Relaxed structures: R-3m SnSb2Te4(0001) on P-3m1 Pd3P2S8(0001)

7 cells of SnSb2Te4(0001) on 3 of Pd3P2S8(0001), with [5-4-10] along [1-100]; the film is strained by +3.7% and +3.7% in the plane and −5.1% along its normal. The learned potential PET-MAD placed the film on the substrate, for up to three pairs of terminations. DFT then relaxed up to 6 Å on each side of the interface, with the rest of the substrate held and the rest of the film rigid, and the same atoms of each slab alone.

The interface (18 P, 27 Pd, 72 S, 28 Sb, 14 Sn and 56 Te atoms), relaxed in r2SCAN+rVV10:
215
Lattice="0 11.8874 0 -10.2948 -5.9437 0 0 0 64" pbc="T T F"
S -6.867 -3.965 6.967
S -3.435 1.979 6.967
S -0.004 7.923 6.967
P -6.863 -3.958 8.864
P -3.431 1.985 8.864
P 0 7.929 8.864
S -8.452 -4.874 9.932
S -6.861 -2.127 9.932
S -8.709 1.069 9.934
S -5.021 1.07 9.932
S -1.845 1.069 9.934
S -10.293 3.817 9.932
S -3.429 3.817 9.932
S -5.277 7.013 9.934
S -1.589 7.013 9.932
Pd -8.584 -2.967 11.286
Pd -5.146 -2.968 11.29
Pd -3.435 0 11.287
Pd -8.578 2.976 11.29
Pd -5.152 2.977 11.286
Pd -1.714 2.975 11.29
Pd -6.866 5.944 11.287
Pd -0.003 5.944 11.287
Pd -1.72 8.921 11.286
S -8.71 -1.062 12.639
S -5.019 -1.063 12.643
S -1.847 -1.062 12.639
S -6.862 2.13 12.639
S 0.001 2.13 12.639
S -8.451 4.881 12.643
S -5.279 4.881 12.639
S -1.588 4.881 12.643
S -3.431 8.074 12.639
P -3.432 -1.981 13.702
P -6.863 3.962 13.702
P 0 3.962 13.702
S -6.863 -3.962 14.226
S -3.432 1.981 14.226
S 0 7.925 14.226
S -3.432 -1.981 15.608
S -6.863 3.962 15.608
S 0 3.962 15.608
P -6.863 -3.962 16.132
P -3.432 1.981 16.132
P 0 7.925 16.132
S -8.449 -4.878 17.186
S -6.863 -2.131 17.186
S -8.709 1.065 17.186
S -5.018 1.065 17.186
S -1.845 1.065 17.186
S -3.432 3.813 17.186
S -5.277 7.009 17.186
S -1.586 7.009 17.186
S 0 9.756 17.186
Pd -8.579 -2.972 18.547
Pd -5.147 -2.972 18.547
Pd -3.432 0 18.547
Pd -8.579 2.972 18.547
Pd -5.147 2.972 18.547
Pd -1.716 2.972 18.547
Pd -6.863 5.944 18.547
Pd 0 5.944 18.547
Pd -1.716 8.915 18.547
S -8.709 -1.065 19.909
S -5.018 -1.065 19.909
S -1.845 -1.066 19.909
S -6.863 2.131 19.909
S 0 2.131 19.909
S -8.449 4.878 19.909
S -5.277 4.878 19.909
S -1.586 4.878 19.909
S -3.432 8.075 19.909
P -3.432 -1.981 20.963
P -6.863 3.962 20.963
P 0 3.962 20.963
S -6.863 -3.962 21.486
S -3.432 1.981 21.486
S 0 7.925 21.486
S -3.432 -1.981 22.869
S -6.863 3.962 22.869
S 0 3.962 22.869
P -6.863 -3.962 23.392
P -3.432 1.981 23.392
P 0 7.925 23.392
S -6.859 -2.127 24.437
S -8.711 1.055 24.441
S -5.029 1.073 24.43
S -1.834 1.076 24.438
S -8.446 6.997 24.447
S -0.01 9.759 24.445
S -3.427 3.815 24.462
S -5.279 7.004 24.464
S -1.589 7.011 24.466
Pd -8.572 -2.976 25.795
Pd -5.148 -2.961 25.806
Pd -10.29 -0.007 25.814
Pd -3.434 0.013 25.779
Pd -8.586 2.965 25.794
Pd -5.156 2.969 25.805
Pd -1.703 2.973 25.813
Pd -6.868 5.93 25.818
Pd -1.724 8.929 25.814
S -5.035 -1.035 27.124
S -1.846 -1.037 27.144
S -6.874 2.108 27.139
S -10.279 -3.825 27.156
S -8.691 -1.071 27.152
S -8.462 4.863 27.165
S -5.298 4.856 27.197
S -1.559 4.864 27.201
S -3.439 8.119 27.204
P -10.247 -2.007 28.243
P -3.449 -1.9 28.224
P -6.898 3.917 28.239
S -10.177 -2.043 30.139
S -3.472 -1.788 30.116
S -6.949 3.854 30.134
Te -7.479 -2.303 33.107
Te -0.134 0.242 33.102
Te -4.547 1.088 33.101
Te -8.962 1.94 33.107
Te -1.667 4.512 33.166
Te -5.973 5.389 33.172
Te -3.058 8.663 33.205
Sb -5.049 -1.454 34.712
Sb -9.455 -0.593 34.702
Sb -2.11 1.93 34.699
Sb -6.503 2.791 34.7
Sb -7.987 7.06 34.706
Sb -0.605 9.587 34.717
Sb -3.57 6.181 34.788
Te -9.948 -3.15 36.625
Te -2.585 -0.613 36.627
Te -7 0.243 36.61
Te -4.068 3.6 36.646
Te -8.456 4.489 36.627
Te -1.082 7.037 36.646
Te -5.552 7.905 36.648
Sn -7.489 -2.305 38.459
Sn -0.136 0.242 38.459
Sn -4.548 1.092 38.459
Sn -8.96 1.941 38.459
Sn -1.606 4.488 38.459
Sn -6.018 5.337 38.459
Sn -3.077 8.733 38.459
Te -5.036 -1.457 40.248
Te -9.448 -0.608 40.248
Te -2.095 1.94 40.248
Te -6.507 2.789 40.248
Te -3.565 6.185 40.248
Te -7.978 7.034 40.248
Te -0.624 9.582 40.248
Sb -9.939 -3.153 42.151
Sb -2.586 -0.606 42.151
Sb -6.998 0.243 42.151
Sb -4.056 3.64 42.151
Sb -8.468 4.489 42.151
Sb -1.115 7.036 42.151
Sb -5.527 7.885 42.151
Te -7.487 -2.306 43.723
Te -0.134 0.241 43.723
Te -4.546 1.09 43.723
Te -8.958 1.94 43.723
Te -1.605 4.487 43.723
Te -6.017 5.336 43.723
Te -3.075 8.732 43.723
Te -5.037 -1.456 46.572
Te -9.449 -0.607 46.572
Te -2.096 1.94 46.572
Te -6.508 2.789 46.572
Te -3.567 6.186 46.572
Te -7.979 7.035 46.572
Te -0.625 9.582 46.572
Sb -9.942 -3.153 48.145
Sb -2.588 -0.606 48.145
Sb -7 0.243 48.145
Sb -4.059 3.639 48.145
Sb -8.471 4.489 48.145
Sb -1.118 7.036 48.145
Sb -5.53 7.885 48.145
Te -7.488 -2.306 50.049
Te -0.134 0.242 50.049
Te -4.546 1.091 50.049
Te -8.959 1.94 50.049
Te -1.605 4.487 50.049
Te -6.017 5.336 50.049
Te -3.076 8.732 50.049
Sn -5.038 -1.456 51.839
Sn -9.45 -0.607 51.839
Sn -2.096 1.941 51.839
Sn -6.508 2.79 51.839
Sn -3.567 6.186 51.839
Sn -7.979 7.035 51.839
Sn -0.626 9.583 51.839
Te -9.94 -3.153 53.625
Te -2.587 -0.606 53.625
Te -6.999 0.243 53.625
Te -4.057 3.64 53.625
Te -8.469 4.489 53.625
Te -1.116 7.036 53.625
Te -5.528 7.885 53.625
Sb -7.484 -2.3 55.548
Sb -0.131 0.247 55.548
Sb -4.543 1.096 55.548
Sb -8.955 1.945 55.548
Sb -1.601 4.492 55.548
Sb -6.013 5.341 55.548
Sb -3.072 8.738 55.548
Te -5.035 -1.456 57.13
Te -9.447 -0.607 57.13
Te -2.094 1.94 57.13
Te -6.506 2.789 57.13
Te -3.565 6.186 57.13
Te -7.977 7.035 57.13
Te -0.623 9.582 57.13

The strained slab of R-3m SnSb2Te4(0001) alone (28 Sb, 14 Sn and 56 Te atoms), relaxed in r2SCAN+rVV10:
98
Lattice="0 11.8874 0 -10.2948 -5.9437 0 0 0 38.4" pbc="T T F"
Te -7.489 -2.3 7.187
Te -0.135 0.247 7.187
Te -4.547 1.097 7.187
Te -8.959 1.946 7.187
Te -1.606 4.493 7.187
Te -6.018 5.342 7.187
Te -3.076 8.739 7.187
Sb -5.041 -1.446 8.768
Sb -9.453 -0.597 8.768
Sb -2.099 1.95 8.768
Sb -6.511 2.799 8.768
Sb -3.57 6.195 8.768
Sb -7.982 7.045 8.768
Sb -0.629 9.592 8.768
Te -9.941 -3.151 10.681
Te -2.587 -0.604 10.681
Te -6.999 0.245 10.681
Te -4.058 3.641 10.681
Te -8.47 4.49 10.681
Te -1.117 7.038 10.681
Te -5.529 7.887 10.681
Sn -7.489 -2.3 12.506
Sn -0.136 0.247 12.506
Sn -4.548 1.096 12.506
Sn -8.96 1.946 12.506
Sn -1.607 4.493 12.506
Sn -6.019 5.342 12.506
Sn -3.077 8.738 12.506
Te -5.037 -1.452 14.295
Te -9.449 -0.603 14.295
Te -2.095 1.944 14.295
Te -6.507 2.794 14.295
Te -3.566 6.19 14.295
Te -7.978 7.039 14.295
Te -0.625 9.586 14.295
Sb -9.94 -3.148 16.198
Sb -2.586 -0.601 16.198
Sb -6.998 0.248 16.198
Sb -4.057 3.645 16.198
Sb -8.469 4.494 16.198
Sb -1.115 7.041 16.198
Sb -5.527 7.89 16.198
Te -7.488 -2.301 17.77
Te -0.134 0.246 17.77
Te -4.546 1.095 17.77
Te -8.958 1.944 17.77
Te -1.605 4.492 17.77
Te -6.017 5.341 17.77
Te -3.076 8.737 17.77
Te -5.038 -1.451 20.62
Te -9.45 -0.602 20.62
Te -2.096 1.945 20.62
Te -6.508 2.794 20.62
Te -3.567 6.191 20.62
Te -7.979 7.04 20.62
Te -0.626 9.587 20.62
Sb -9.942 -3.148 22.192
Sb -2.589 -0.601 22.192
Sb -7.001 0.248 22.192
Sb -4.059 3.644 22.192
Sb -8.472 4.493 22.192
Sb -1.118 7.041 22.192
Sb -5.53 7.89 22.192
Te -7.488 -2.301 24.096
Te -0.135 0.246 24.096
Te -4.547 1.095 24.096
Te -8.959 1.944 24.096
Te -1.606 4.492 24.096
Te -6.018 5.341 24.096
Te -3.076 8.737 24.096
Sn -5.038 -1.451 25.886
Sn -9.45 -0.602 25.886
Sn -2.097 1.946 25.886
Sn -6.509 2.795 25.886
Sn -3.568 6.191 25.886
Sn -7.98 7.04 25.886
Sn -0.626 9.587 25.886
Te -9.941 -3.148 27.672
Te -2.587 -0.601 27.672
Te -6.999 0.248 27.672
Te -4.058 3.645 27.672
Te -8.47 4.494 27.672
Te -1.116 7.041 27.672
Te -5.528 7.89 27.672
Sb -7.485 -2.296 29.596
Sb -0.131 0.252 29.596
Sb -4.543 1.101 29.596
Sb -8.955 1.95 29.596
Sb -1.602 4.497 29.596
Sb -6.014 5.346 29.596
Sb -3.073 8.743 29.596
Te -5.036 -1.451 31.177
Te -9.448 -0.602 31.177
Te -2.094 1.945 31.177
Te -6.506 2.794 31.177
Te -3.565 6.19 31.177
Te -7.977 7.04 31.177
Te -0.624 9.587 31.177
